Relaxed structures from a DFT study of a free-standing 1.2 nm thick (110) film of CoAl (Pm-3m); 6 atomic layers

They can include metastable forms, forms that only their symmetry keeps from distorting, and reference structures, such as a clean host or a free molecule. Many lattices were held, and may come from another functional.

A film (6 Al and 6 Co atoms), relaxed in PBEsol:
12
Lattice="2.8232 0 0 0 3.9926 0 0 0 25" pbc="T T F"
Al 1.412 0 7.406
Co 0 1.996 7.597
Co 0 0 9.522
Al 1.412 1.996 9.503
Al 1.412 0 11.495
Co 0 1.996 11.509
Co 0 0 13.491
Al 1.412 1.996 13.505
Al 1.412 0 15.497
Co 0 1.996 15.478
Co 0 0 17.403
Al 1.412 1.996 17.594
